Relaxed structures from a DFT study of Sc in place of Al paired with O in place of N at the 180° domain wall on (21-30) in wurtzite AlN

They can include metastable forms and reference structures, such as a clean host or a free molecule. Learned potentials proposed many of the starting structures, and made any amorphous part.

The defect with the wall at one place (Al107N107OSc, charge +1), relaxed in r2SCAN+rVV10:
216
Lattice="9.9454 0 0 0 8.2116 0 -0.0002 2.931 27.5021" pbc="T T T"
N 2.636 0.241 0.38
N 7.607 0.243 0.381
Al 4.55 0.253 0.393
Al 9.522 0.253 0.398
N 0.149 1.984 0.721
Al 2.064 1.971 0.728
N 5.12 1.985 0.719
Al 7.035 1.972 0.729
N 2.632 5.528 1.401
Al 4.552 5.531 1.415
N 7.604 5.529 1.401
Al 9.524 5.531 1.417
N 0.163 7.279 1.717
Al 2.049 7.273 1.712
N 5.135 7.279 1.715
Al 7.021 7.274 1.713
N 2.647 2.591 2.393
Al 4.537 2.589 2.393
N 7.619 2.592 2.393
Al 9.509 2.59 2.394
N 0.161 4.342 2.732
Al 2.052 4.347 2.728
N 5.134 4.342 2.731
Al 7.024 4.347 2.728
N 2.643 7.868 3.404
Al 4.539 7.87 3.412
N 7.615 7.868 3.405
Al 9.511 7.87 3.413
N 0.157 1.415 3.745
Al 2.054 1.413 3.748
N 5.13 1.416 3.745
Al 7.027 1.414 3.748
N 2.644 4.932 4.42
Al 4.54 4.931 4.425
N 7.616 4.932 4.421
Al 9.512 4.931 4.425
N 0.157 6.691 4.757
Al 2.056 6.691 4.756
N 5.13 6.691 4.757
Al 7.028 6.692 4.756
N 2.644 2.001 5.439
Al 4.542 2 5.439
N 7.616 2.001 5.439
Al 9.515 2 5.439
N 0.158 3.76 5.774
Al 2.054 3.76 5.77
N 5.13 3.76 5.775
Al 7.026 3.761 5.77
N 2.643 7.276 6.45
Al 4.54 7.279 6.447
Al 9.513 7.279 6.446
N 7.616 7.277 6.45
N 0.156 0.824 6.791
Al 2.052 0.822 6.783
N 5.129 0.824 6.792
Al 7.025 0.822 6.783
N 2.647 4.35 7.464
Al 4.538 4.345 7.467
Al 9.511 4.345 7.466
N 7.62 4.35 7.465
N 0.16 6.101 7.8
Al 2.05 6.102 7.801
N 5.133 6.101 7.802
Al 7.022 6.103 7.801
N 2.649 1.412 8.481
Al 4.535 1.418 8.484
N 7.622 1.413 8.481
Al 9.508 1.418 8.482
N 0.146 3.162 8.791
Al 2.066 3.16 8.779
N 5.118 3.163 8.795
Al 7.038 3.161 8.781
N 2.635 6.707 9.475
Al 4.55 6.721 9.466
N 7.606 6.709 9.475
Al 9.521 6.721 9.461
N 0.149 8.449 9.814
Al 2.064 8.438 9.802
Al 7.035 8.44 9.803
N 5.121 8.45 9.817
Al 0.248 3.772 10.559
N 2.162 3.76 10.566
Al 5.221 3.772 10.563
N 7.134 3.761 10.568
Al 2.736 5.49 10.896
N 4.65 5.503 10.903
Al 7.708 5.491 10.895
N 9.622 5.503 10.894
Al 0.247 9.049 11.583
N 2.167 9.046 11.588
N 7.139 9.048 11.589
Al 5.219 9.05 11.587
Al 2.752 2.58 11.881
N 4.638 2.587 11.904
Al 7.724 2.581 11.882
N 9.609 2.586 11.896
Al 0.268 6.11 12.546
N 2.157 6.109 12.577
Al 5.236 6.109 12.559
N 7.125 6.111 12.578
Al 2.752 7.865 12.9
N 4.642 7.86 12.919
Al 7.723 7.865 12.898
N 9.614 7.857 12.912
Al 0.265 3.174 13.575
N 2.162 3.173 13.592
Al 5.238 3.176 13.585
N 7.135 3.176 13.598
Al 2.751 4.931 13.915
N 4.648 4.935 13.93
Al 7.727 4.935 13.908
N 9.621 4.938 13.905
Al 0.272 8.442 14.589
N 2.165 8.446 14.611
Al 5.236 8.449 14.598
N 7.134 8.447 14.611
Al 2.752 1.995 14.929
N 4.65 1.997 14.946
Al 7.727 1.991 14.925
N 9.623 1.982 14.927
Al 0.269 5.523 15.575
N 2.17 5.513 15.629
Al 5.241 5.532 15.598
N 7.131 5.531 15.625
Al 7.737 7.284 15.947
Al 2.751 7.279 15.958
N 4.649 7.279 15.967
N 9.632 7.278 15.967
Al 0.272 2.57 16.599
N 2.173 2.591 16.639
Al 5.241 2.565 16.628
N 7.132 2.573 16.648
Al 2.806 4.337 16.948
Al 7.713 4.316 16.891
N 9.565 4.312 16.863
N 4.712 4.342 16.969
Al 0.273 7.897 17.649
Al 5.243 7.875 17.642
N 7.136 7.859 17.649
N 2.173 7.862 17.668
Al 2.752 9.63 17.998
N 4.651 9.626 18
Al 7.742 9.622 17.992
N 9.636 9.652 17.995
Sc 0.303 4.928 18.676
N 2.362 4.929 18.677
Al 5.135 4.929 18.677
O 7.153 4.927 18.677
Al 2.806 6.721 19.025
N 4.713 6.705 19.021
Al 7.714 6.771 19.036
N 9.568 6.811 19.042
Al 0.27 10.179 19.72
N 2.173 10.212 19.7
Al 5.244 10.184 19.697
N 7.137 10.193 19.684
N 4.713 3.746 20.046
Al 2.806 3.738 20.063
Al 7.713 3.698 20.106
N 9.566 3.68 20.13
Al 0.272 7.293 20.746
N 2.173 7.273 20.707
Al 5.242 7.28 20.742
N 7.133 7.265 20.724
Al 2.754 9.036 21.069
N 4.652 9.035 21.057
Al 7.734 9.032 21.074
N 9.626 9.033 21.081
N 2.171 4.336 21.726
N 7.132 4.351 21.735
Al 0.269 4.327 21.78
Al 5.242 4.346 21.762
Al 2.751 6.1 22.081
N 4.648 6.101 22.071
Al 7.736 6.103 22.092
N 9.631 6.095 22.073
N 7.136 9.624 22.747
Al 0.267 9.624 22.779
N 2.166 9.621 22.752
Al 5.236 9.623 22.765
Al 2.754 3.167 23.102
N 4.649 3.171 23.09
Al 7.729 3.168 23.109
N 9.622 3.167 23.118
Al 0.267 6.689 23.782
N 2.163 6.685 23.762
Al 5.236 6.69 23.778
N 7.135 6.687 23.764
Al 2.753 8.443 24.113
N 4.65 8.447 24.104
Al 7.725 8.445 24.114
N 9.62 8.444 24.111
Al 0.267 3.756 24.814
N 2.158 3.76 24.781
Al 5.236 3.756 24.8
N 7.126 3.762 24.78
Al 2.753 5.514 25.134
N 4.643 5.513 25.117
Al 7.725 5.514 25.137
N 9.615 5.513 25.122
Al 0.266 9.04 25.82
N 2.152 9.034 25.795
Al 5.239 9.041 25.815
N 7.125 9.036 25.795
Al 2.736 10.782 26.113
N 4.654 10.786 26.111
Al 7.707 10.784 26.114
N 9.627 10.784 26.119
Al 0.25 6.133 26.802
N 2.164 6.118 26.792
Al 5.222 6.132 26.799
N 7.136 6.12 26.793
Al 2.736 7.849 27.134
N 4.649 7.862 27.131
Al 7.708 7.85 27.135
N 9.621 7.861 27.134

The defect with the wall at one place (Al107N107OSc, charge +1), relaxed in r2SCAN+rVV10:
216
Lattice="9.9454 0 0 0 8.2116 0 -0.0002 2.931 27.5021" pbc="T T T"
N 2.651 0.242 0.371
N 7.623 0.241 0.374
Al 4.564 0.253 0.37
Al 9.537 0.253 0.363
N 0.162 1.984 0.697
Al 2.078 1.972 0.699
N 5.136 1.984 0.712
Al 7.049 1.971 0.704
N 2.646 5.529 1.393
Al 4.564 5.531 1.393
N 7.619 5.528 1.396
Al 9.539 5.531 1.387
N 0.175 7.279 1.7
Al 2.061 7.273 1.686
N 5.147 7.28 1.711
Al 7.033 7.273 1.688
Al 9.518 2.591 2.348
N 2.659 2.591 2.379
Al 4.548 2.59 2.369
N 7.628 2.592 2.388
N 0.171 4.337 2.715
Al 2.063 4.345 2.703
N 5.143 4.343 2.727
Al 7.032 4.348 2.707
N 2.649 7.867 3.398
Al 4.545 7.869 3.393
N 7.624 7.867 3.403
Al 9.522 7.867 3.379
N 0.161 1.42 3.704
Al 2.059 1.415 3.715
N 5.14 1.416 3.742
Al 7.033 1.412 3.722
N 2.649 4.928 4.413
Al 4.543 4.931 4.407
N 7.621 4.928 4.422
Al 9.518 4.921 4.393
N 0.159 6.672 4.728
Al 2.059 6.685 4.733
Al 7.031 6.688 4.735
N 5.137 6.692 4.756
N 2.651 2.008 5.418
Al 4.536 2.01 5.413
Al 9.523 2.006 5.373
N 7.616 1.996 5.453
N 0.154 3.759 5.772
Al 2.057 3.762 5.759
N 5.133 3.76 5.774
Al 7.024 3.762 5.759
N 2.65 7.266 6.441
Al 4.535 7.261 6.44
Al 9.52 7.26 6.399
N 7.613 7.287 6.461
N 0.193 0.787 6.646
Al 2.074 0.813 6.736
Al 6.966 0.803 6.72
N 5.103 0.829 6.799
Al 4.531 4.349 7.452
N 7.614 4.326 7.474
N 2.645 4.353 7.458
Al 9.521 4.384 7.451
N 0.148 6.139 7.799
Al 2.052 6.111 7.8
N 5.134 6.101 7.807
Al 7.024 6.101 7.802
N 2.562 1.409 8.483
Al 4.481 1.409 8.484
O 7.472 1.408 8.483
Sc 9.599 1.409 8.481
Al 2.072 3.216 8.835
N 5.101 3.161 8.822
Al 6.966 3.231 8.836
N 0.189 3.314 8.853
N 2.645 6.672 9.502
Al 4.532 6.672 9.502
N 7.614 6.701 9.493
Al 9.523 6.653 9.528
N 5.102 8.454 9.832
Al 2.072 8.419 9.882
Al 6.967 8.405 9.894
N 0.191 8.359 9.954
N 7.613 3.74 10.504
N 2.65 3.758 10.533
Al 4.535 3.758 10.541
Al 9.52 3.776 10.558
N 0.154 5.513 10.894
Al 2.053 5.515 10.879
N 5.138 5.516 10.856
Al 7.029 5.515 10.873
N 7.616 9.037 11.515
N 2.651 9.035 11.55
Al 4.536 9.039 11.559
Al 9.522 9.018 11.593
N 0.155 2.575 11.88
Al 2.057 2.582 11.891
N 5.134 2.583 11.875
Al 7.025 2.584 11.892
N 2.648 6.105 12.558
Al 4.546 6.103 12.567
N 7.62 6.102 12.551
Al 9.521 6.106 12.588
N 0.161 7.86 12.931
Al 2.058 7.861 12.914
N 5.138 7.864 12.888
Al 7.03 7.86 12.905
N 2.648 3.167 13.571
Al 4.544 3.171 13.582
N 7.623 3.167 13.565
Al 9.522 3.17 13.589
N 0.164 4.925 13.919
Al 2.06 4.926 13.92
N 5.136 4.928 13.908
Al 7.031 4.925 13.918
Al 4.548 8.449 14.602
Al 9.519 8.45 14.623
N 2.659 8.453 14.59
N 7.627 8.455 14.581
N 0.17 1.994 14.93
Al 2.061 1.994 14.942
N 5.143 1.994 14.921
Al 7.031 1.996 14.939
N 2.66 5.516 15.602
Al 4.546 5.523 15.619
N 7.633 5.516 15.598
Al 9.519 5.521 15.626
N 0.157 7.265 15.927
Al 2.078 7.265 15.921
N 5.132 7.267 15.913
Al 7.049 7.264 15.916
N 2.649 2.601 16.599
Al 4.563 2.613 16.603
N 7.621 2.6 16.596
Al 9.536 2.614 16.608
N 0.163 4.342 16.941
Al 2.077 4.331 16.941
N 5.136 4.343 16.935
Al 7.05 4.331 16.939
Al 0.264 7.877 17.707
N 2.178 7.867 17.69
Al 5.235 7.877 17.699
N 7.15 7.865 17.685
Al 2.75 9.596 18.037
N 4.665 9.609 18.026
Al 7.721 9.595 18.036
N 9.635 9.608 18.029
Al 0.261 4.944 18.725
N 2.181 4.942 18.71
Al 5.233 4.943 18.721
N 7.153 4.941 18.707
Al 2.765 6.686 19.02
N 4.65 6.692 19.022
Al 7.736 6.686 19.019
N 9.622 6.691 19.026
Al 0.276 10.214 19.701
N 2.166 10.215 19.701
Al 5.249 10.213 19.7
N 7.138 10.215 19.7
Al 2.761 3.76 20.036
N 4.652 3.754 20.038
Al 7.733 3.759 20.035
N 9.624 3.754 20.04
Al 0.274 7.282 20.721
N 2.17 7.281 20.712
Al 5.246 7.282 20.719
N 7.142 7.28 20.711
Al 2.758 9.037 21.056
N 4.655 9.039 21.052
Al 7.731 9.037 21.055
N 9.628 9.04 21.053
Al 0.273 4.344 21.733
N 2.169 4.345 21.729
Al 5.245 4.344 21.732
N 7.141 4.344 21.728
Al 2.757 6.104 22.064
N 4.655 6.103 22.064
Al 7.729 6.104 22.064
N 9.627 6.103 22.064
Al 0.27 9.624 22.746
N 2.169 9.625 22.747
Al 5.243 9.624 22.746
N 7.141 9.625 22.747
Al 2.759 3.173 23.077
N 4.655 3.172 23.082
Al 7.732 3.173 23.077
N 9.627 3.172 23.082
Al 0.272 6.691 23.753
N 2.169 6.689 23.757
Al 5.245 6.691 23.755
N 7.142 6.689 23.758
Al 2.76 8.446 24.09
N 4.656 8.448 24.099
Al 7.733 8.446 24.091
N 9.629 8.447 24.098
Al 0.274 3.757 24.773
N 2.165 3.762 24.772
Al 5.247 3.757 24.775
N 7.137 3.762 24.772
Al 2.763 5.515 25.108
N 4.653 5.513 25.11
Al 7.735 5.515 25.11
N 9.624 5.513 25.106
Al 0.277 9.042 25.79
N 2.163 9.037 25.788
Al 5.25 9.042 25.791
N 7.135 9.036 25.789
Al 2.748 10.785 26.087
N 4.668 10.787 26.103
Al 7.718 10.784 26.087
N 9.638 10.786 26.098
Al 0.264 6.134 26.767
N 2.179 6.121 26.781
Al 5.235 6.132 26.775
N 7.15 6.119 26.785
Al 2.75 7.851 27.11
N 4.665 7.862 27.125
Al 7.721 7.85 27.11
N 9.635 7.862 27.121

The defect with the wall at one place (Al107N107OSc, charge +1), relaxed in r2SCAN+rVV10:
216
Lattice="9.9454 0 0 0 8.2116 0 -0.0002 2.931 27.5021" pbc="T T T"
N 2.642 0.241 0.374
N 7.614 0.242 0.375
Al 4.556 0.252 0.378
Al 9.528 0.253 0.378
N 0.155 1.983 0.713
Al 2.07 1.971 0.714
N 5.128 1.983 0.714
Al 7.042 1.971 0.715
N 2.639 5.528 1.395
Al 4.559 5.53 1.4
N 7.611 5.528 1.396
Al 9.531 5.53 1.399
N 0.169 7.279 1.708
Al 2.055 7.273 1.697
N 5.142 7.279 1.709
Al 7.028 7.273 1.698
N 2.653 2.59 2.387
Al 4.543 2.588 2.379
N 7.626 2.59 2.388
Al 9.516 2.588 2.377
N 0.168 4.341 2.722
Al 2.058 4.346 2.712
N 5.14 4.341 2.724
Al 7.031 4.346 2.713
N 2.649 7.867 3.398
Al 4.545 7.869 3.397
N 7.622 7.867 3.399
Al 9.518 7.869 3.396
N 0.163 1.414 3.737
Al 2.061 1.412 3.732
N 5.136 1.414 3.74
Al 7.033 1.412 3.734
N 2.651 4.931 4.413
Al 4.546 4.93 4.41
N 7.623 4.932 4.415
Al 9.519 4.931 4.406
N 0.163 6.689 4.748
Al 2.062 6.69 4.741
Al 7.034 6.691 4.743
N 5.136 6.69 4.752
N 2.65 1.999 5.432
Al 4.548 1.998 5.425
N 7.622 2 5.435
Al 9.521 1.998 5.422
N 0.164 3.758 5.759
Al 2.059 3.759 5.752
N 5.137 3.758 5.767
Al 7.032 3.759 5.754
N 2.649 7.274 6.445
Al 4.547 7.277 6.434
N 7.622 7.276 6.447
Al 9.519 7.277 6.431
N 0.16 0.822 6.782
Al 2.057 0.819 6.767
N 5.137 0.822 6.787
Al 7.033 0.821 6.772
Al 4.543 4.345 7.449
Al 9.517 4.343 7.439
N 2.656 4.349 7.454
N 7.625 4.349 7.459
N 0.165 6.094 7.79
Al 2.055 6.099 7.787
N 5.138 6.099 7.799
Al 7.028 6.102 7.79
N 2.657 1.408 8.473
Al 4.541 1.414 8.47
N 7.627 1.413 8.487
Al 9.516 1.416 8.469
N 0.16 3.164 8.763
Al 2.077 3.157 8.76
N 5.119 3.163 8.788
Al 7.036 3.162 8.763
Al 9.532 6.713 9.447
N 2.635 6.698 9.471
Al 4.546 6.714 9.456
N 7.614 6.705 9.473
N 0.164 8.435 9.792
Al 2.075 8.432 9.786
N 5.121 8.444 9.812
Al 7.032 8.43 9.791
Al 0.252 3.777 10.515
Al 5.219 3.785 10.543
N 2.17 3.752 10.563
N 7.122 3.776 10.566
Al 2.732 5.491 10.899
N 4.646 5.505 10.907
Al 7.72 5.498 10.892
N 9.633 5.504 10.905
Al 0.253 9.031 11.55
N 2.177 9.049 11.581
Al 5.215 9.027 11.583
N 7.124 9.032 11.599
Al 7.712 2.547 11.79
N 9.551 2.55 11.771
Al 2.8 2.571 11.858
N 4.692 2.583 11.89
Al 0.268 6.139 12.565
N 2.161 6.105 12.588
Al 5.238 6.117 12.558
N 7.125 6.104 12.57
Al 2.746 7.87 12.915
N 4.637 7.86 12.925
Al 7.735 7.863 12.91
N 9.623 7.888 12.917
Sc 0.296 3.17 13.591
N 2.352 3.17 13.594
Al 5.135 3.171 13.598
O 7.146 3.17 13.596
N 4.706 4.946 13.941
Al 2.8 4.959 13.945
Al 7.707 5.01 13.955
N 9.561 5.052 13.961
Al 0.265 8.419 14.642
Al 5.239 8.423 14.62
N 7.131 8.432 14.606
N 2.166 8.451 14.62
Al 7.706 1.938 15.022
N 9.561 1.922 15.046
Al 2.799 1.979 14.979
N 4.707 1.987 14.963
N 2.169 5.513 15.626
N 7.128 5.505 15.643
Al 0.267 5.533 15.664
Al 5.237 5.519 15.661
Al 2.749 7.276 15.988
N 4.647 7.275 15.977
Al 7.729 7.271 15.993
N 9.621 7.273 16
N 2.167 2.575 16.645
Al 0.266 2.567 16.698
Al 5.238 2.586 16.68
N 7.128 2.591 16.654
Al 2.748 4.34 17
N 4.645 4.341 16.991
Al 7.732 4.343 17.011
N 9.628 4.336 16.991
Al 0.266 7.864 17.696
N 2.162 7.861 17.67
Al 5.235 7.863 17.682
N 7.133 7.864 17.666
Al 2.75 9.618 18.024
N 4.647 9.621 18.009
Al 7.725 9.619 18.03
N 9.62 9.618 18.036
Al 0.265 4.929 18.702
N 2.161 4.928 18.681
Al 5.235 4.93 18.698
N 7.134 4.93 18.683
Al 2.75 6.687 19.035
N 4.648 6.688 19.022
Al 7.723 6.689 19.037
N 9.619 6.686 19.029
Al 0.265 10.209 19.729
N 2.162 10.209 19.703
Al 5.233 10.209 19.716
N 7.13 10.21 19.702
Al 2.75 3.756 20.048
N 4.647 3.756 20.037
N 9.619 3.756 20.041
Al 7.722 3.757 20.051
Al 0.262 7.275 20.73
N 2.16 7.276 20.715
Al 5.235 7.276 20.726
N 7.132 7.277 20.715
Al 2.749 9.034 21.066
N 4.646 9.034 21.055
Al 7.721 9.035 21.067
N 9.618 9.033 21.063
Al 0.262 4.344 21.742
N 2.159 4.344 21.73
Al 5.234 4.343 21.74
N 7.131 4.344 21.73
Al 2.748 6.102 22.077
N 4.645 6.101 22.068
Al 7.721 6.102 22.078
N 9.618 6.101 22.072
N 2.159 9.622 22.749
N 7.131 9.623 22.749
Al 0.261 9.622 22.762
Al 5.233 9.622 22.757
Al 2.749 3.171 23.088
N 4.645 3.17 23.083
Al 7.722 3.171 23.088
N 9.618 3.17 23.085
Al 0.262 6.689 23.768
N 2.159 6.687 23.762
Al 5.235 6.689 23.766
N 7.132 6.687 23.762
Al 2.75 8.444 24.103
N 4.646 8.446 24.102
Al 7.723 8.445 24.103
N 9.619 8.446 24.104
Al 0.265 3.756 24.785
N 2.155 3.76 24.774
Al 5.237 3.756 24.784
N 7.128 3.761 24.774
Al 2.753 5.513 25.121
N 4.643 5.511 25.113
Al 7.725 5.513 25.122
N 9.615 5.511 25.114
Al 0.268 9.041 25.803
N 2.154 9.035 25.791
Al 5.24 9.041 25.802
N 7.126 9.035 25.792
Al 2.737 10.784 26.098
N 4.657 10.786 26.104
Al 7.71 10.784 26.099
N 9.629 10.785 26.104
Al 0.253 6.131 26.785
N 2.168 6.119 26.787
Al 5.226 6.13 26.785
N 7.141 6.119 26.787
Al 2.74 7.849 27.12
Al 7.712 7.849 27.121
N 4.654 7.86 27.125
N 9.626 7.86 27.125

The defect with the wall at one place (Al107N107OSc, charge +1), relaxed in r2SCAN+rVV10:
216
Lattice="9.9454 0 0 0 8.2116 0 -0.0002 2.931 27.5021" pbc="T T T"
N 2.642 0.241 0.374
N 7.614 0.242 0.374
Al 4.556 0.252 0.378
Al 9.528 0.253 0.379
N 0.155 1.983 0.712
Al 2.069 1.971 0.714
N 5.127 1.983 0.712
Al 7.042 1.971 0.714
N 2.639 5.528 1.395
Al 4.558 5.53 1.4
N 7.611 5.528 1.395
Al 9.531 5.53 1.4
N 0.169 7.278 1.708
Al 2.055 7.272 1.697
N 5.142 7.279 1.708
Al 7.027 7.273 1.697
N 2.653 2.591 2.386
Al 4.542 2.589 2.377
N 7.625 2.591 2.386
Al 9.515 2.589 2.377
N 0.167 4.341 2.723
Al 2.058 4.346 2.714
N 5.14 4.341 2.724
Al 7.03 4.347 2.713
N 2.649 7.867 3.398
Al 4.545 7.869 3.397
N 7.621 7.867 3.398
Al 9.518 7.868 3.397
N 0.163 1.414 3.736
Al 2.06 1.412 3.731
N 5.136 1.414 3.736
Al 7.032 1.413 3.732
N 2.649 4.931 4.415
Al 4.545 4.932 4.409
N 7.622 4.933 4.414
Al 9.518 4.932 4.407
Al 2.061 6.691 4.743
Al 7.034 6.692 4.742
N 0.163 6.69 4.751
N 5.135 6.691 4.751
N 2.65 1.999 5.429
Al 4.546 1.999 5.42
N 7.622 2.001 5.43
Al 9.519 1.998 5.419
N 0.164 3.756 5.761
Al 2.06 3.757 5.757
N 5.135 3.758 5.765
Al 7.032 3.759 5.754
N 2.648 7.277 6.447
Al 4.546 7.278 6.436
N 7.621 7.28 6.446
Al 9.52 7.277 6.436
N 0.161 0.826 6.781
Al 2.057 0.825 6.768
N 5.136 0.826 6.782
Al 7.032 0.827 6.769
Al 4.541 4.348 7.441
Al 9.519 4.344 7.436
N 2.646 4.341 7.46
N 7.622 4.345 7.457
N 0.159 6.098 7.797
Al 2.055 6.098 7.783
N 5.133 6.103 7.8
Al 7.029 6.101 7.78
N 2.651 1.415 8.471
Al 4.539 1.412 8.462
N 7.625 1.418 8.48
Al 9.519 1.408 8.468
N 0.164 3.17 8.8
Al 2.057 3.168 8.807
N 5.135 3.168 8.8
Al 7.017 3.171 8.787
N 2.65 6.681 9.492
Al 4.531 6.698 9.48
N 7.628 6.693 9.488
Al 9.517 6.688 9.483
N 0.162 8.426 9.79
Al 2.077 8.432 9.779
N 5.116 8.443 9.802
Al 7.035 8.435 9.779
Al 9.497 3.795 10.438
N 2.661 3.763 10.49
Al 4.576 3.8 10.456
N 7.571 3.789 10.481
N 0.152 5.508 10.836
Al 2.074 5.494 10.817
N 5.117 5.531 10.827
Al 7.025 5.524 10.801
Al 0.256 9.031 11.546
N 2.178 9.042 11.575
Al 5.22 9.027 11.572
N 7.122 9.018 11.59
Al 7.677 2.529 11.832
N 9.549 2.522 11.808
Al 2.807 2.542 11.893
N 4.736 2.579 11.9
Al 0.255 6.145 12.601
N 2.177 6.106 12.608
Al 5.219 6.128 12.595
N 7.134 6.108 12.594
Al 2.748 7.861 12.911
N 4.634 7.869 12.923
Al 7.739 7.854 12.904
N 9.623 7.889 12.916
Sc 0.297 3.172 13.585
N 2.35 3.167 13.595
Al 5.145 3.172 13.598
O 7.141 3.172 13.597
N 4.7 4.941 13.944
Al 2.801 4.957 13.94
Al 7.709 5.013 13.953
N 9.558 5.048 13.966
Al 0.267 8.422 14.642
Al 5.241 8.429 14.62
N 7.133 8.434 14.602
N 2.168 8.451 14.618
Al 7.713 1.935 15.029
N 9.565 1.924 15.047
Al 2.799 1.977 14.983
N 4.707 1.99 14.965
N 2.17 5.51 15.627
N 7.127 5.503 15.643
Al 0.27 5.531 15.668
Al 5.237 5.519 15.665
Al 2.75 7.275 15.985
N 4.649 7.275 15.974
Al 7.729 7.271 15.99
N 9.623 7.272 15.998
N 2.169 2.575 16.646
Al 0.267 2.568 16.698
Al 5.239 2.586 16.682
N 7.13 2.59 16.655
Al 2.748 4.34 17.001
N 4.645 4.341 16.993
Al 7.733 4.343 17.012
N 9.628 4.336 16.993
Al 0.266 7.864 17.695
N 2.163 7.86 17.669
Al 5.236 7.862 17.681
N 7.134 7.863 17.664
Al 2.751 9.617 18.025
N 4.648 9.62 18.01
Al 7.726 9.618 18.032
N 9.621 9.618 18.036
Al 0.266 4.929 18.703
N 2.162 4.928 18.682
Al 5.236 4.93 18.699
N 7.135 4.929 18.684
Al 2.751 6.687 19.035
N 4.648 6.688 19.021
Al 7.723 6.689 19.036
N 9.619 6.686 19.028
Al 0.265 10.209 19.729
N 2.162 10.208 19.703
Al 5.234 10.208 19.716
N 7.131 10.21 19.703
Al 2.75 3.756 20.049
N 4.647 3.756 20.038
N 9.619 3.756 20.042
Al 7.722 3.757 20.052
Al 0.263 7.275 20.73
N 2.16 7.275 20.715
Al 5.235 7.276 20.726
N 7.132 7.277 20.715
Al 2.749 9.033 21.066
N 4.646 9.034 21.056
Al 7.721 9.035 21.067
N 9.618 9.033 21.063
Al 0.262 4.344 21.743
N 2.159 4.343 21.73
Al 5.234 4.343 21.741
N 7.131 4.344 21.731
Al 2.749 6.102 22.077
N 4.646 6.101 22.068
Al 7.721 6.102 22.078
N 9.618 6.101 22.071
N 2.159 9.622 22.75
N 7.131 9.623 22.75
Al 0.261 9.621 22.762
Al 5.233 9.622 22.758
Al 2.75 3.17 23.088
N 4.645 3.17 23.084
Al 7.722 3.171 23.089
N 9.618 3.17 23.085
Al 0.262 6.689 23.768
N 2.159 6.687 23.762
Al 5.235 6.689 23.766
N 7.132 6.688 23.762
Al 2.751 8.444 24.103
N 4.646 8.446 24.102
Al 7.723 8.444 24.103
N 9.618 8.445 24.105
Al 0.264 3.756 24.786
N 2.155 3.76 24.774
Al 5.237 3.756 24.785
N 7.128 3.761 24.774
Al 2.753 5.513 25.121
N 4.642 5.511 25.113
Al 7.725 5.513 25.121
N 9.615 5.511 25.114
Al 0.268 9.04 25.804
N 2.153 9.035 25.792
Al 5.24 9.041 25.802
N 7.126 9.035 25.792
Al 2.737 10.783 26.099
N 4.657 10.785 26.104
Al 7.71 10.784 26.099
N 9.629 10.785 26.105
Al 0.253 6.131 26.785
N 2.168 6.119 26.786
Al 5.226 6.131 26.784
N 7.14 6.119 26.787
Al 2.74 7.849 27.121
Al 7.712 7.849 27.121
N 4.654 7.86 27.125
N 9.626 7.86 27.126
